Relaxed structures: Al0.6875Ga0.3125N/In0.0625Al0.9375N on AlN(0001)

Each layer is strained to the substrate's lattice, and an alloy is one quasirandom cell.

A superlattice of the two layers (Al41Ga6InN48), relaxed in r2SCAN:
96
Lattice="6.204 0 0 -3.102 5.3728 0 0 0 30.3363" pbc="T T T"
N 0.034 1.811 0.624
N 3.068 1.815 0.637
N 1.554 4.436 0.637
N -1.554 4.475 0.658
Al 1.55 0.896 1.255
Ga 4.654 0.896 1.265
Al 0 3.581 1.257
Al 3.102 3.582 1.265
N 1.552 0.896 3.159
N 4.651 0.894 3.224
N 0.001 3.583 3.163
N 3.101 3.582 3.162
Al 0.007 1.794 3.769
Al 3.095 1.796 3.779
Al -1.553 4.477 3.764
Al 1.553 4.469 3.783
N 0.005 1.791 5.656
N 3.097 1.83 5.676
N -1.585 4.461 5.665
N 1.584 4.455 5.685
Ga 1.552 0.893 6.343
Ga 4.652 0.899 6.332
Ga -0.005 3.583 6.335
Al 3.107 3.581 6.324
N 3.142 3.563 8.231
N 1.551 0.893 8.315
N 4.654 0.935 8.299
N -0.036 3.563 8.294
Al 0.004 1.792 8.901
Al 3.099 1.8 8.89
Al -1.556 4.475 8.9
Ga 1.559 4.471 8.896
N 0.034 1.813 10.797
N 3.067 1.817 10.79
N -1.554 4.476 10.812
N 1.554 4.438 10.851
Al 1.551 0.896 11.419
Ga 4.652 0.905 11.438
Al -0.007 3.58 11.43
Al 3.109 3.58 11.438
N 1.552 0.896 13.326
N -0.002 3.581 13.333
N 3.105 3.58 13.337
N 4.653 0.898 13.394
Al 0.007 1.795 13.948
Al -1.55 4.479 13.94
Al 1.55 4.471 13.945
Al 3.095 1.793 13.951
N 0.004 1.792 15.844
N 3.098 1.791 15.846
N -1.55 4.479 15.839
N 1.549 4.474 15.842
Al 1.55 0.896 16.449
Al 4.654 0.896 16.44
Al 0 3.581 16.447
Al 3.102 3.583 16.439
N 1.549 0.896 18.347
N 4.655 0.896 18.342
N -0.001 3.58 18.346
N 3.102 3.582 18.33
Al 3.103 1.796 18.937
Al -1.556 4.474 18.94
Al 1.555 4.475 18.938
Al -0.001 1.791 18.954
N 3.102 1.801 20.83
N -1.56 4.472 20.832
N 1.56 4.472 20.83
N -0.001 1.791 20.867
Al 1.568 0.886 21.432
Al 4.635 0.885 21.432
Al 0 3.601 21.432
Al 3.101 3.581 21.462
N 1.672 0.826 23.311
N 4.531 0.825 23.311
N 0 3.721 23.311
N 3.101 3.581 23.394
In -0.001 1.79 24.045
Al 3.102 1.779 23.994
Al -1.542 4.482 23.992
Al 1.541 4.483 23.993
N 3.102 1.785 25.923
N -1.547 4.48 25.919
N 1.546 4.48 25.923
N -0.001 1.79 26.16
Al 3.103 3.582 26.534
Al 1.572 0.881 26.595
Al 4.631 0.883 26.599
Al -0.002 3.607 26.595
N 3.104 3.583 28.448
N 1.565 0.885 28.486
N 4.639 0.887 28.493
N -0.003 3.599 28.486
Al 0.003 1.793 29.054
Al 3.099 1.796 29.083
Al -1.554 4.475 29.092
Al 1.554 4.472 29.083
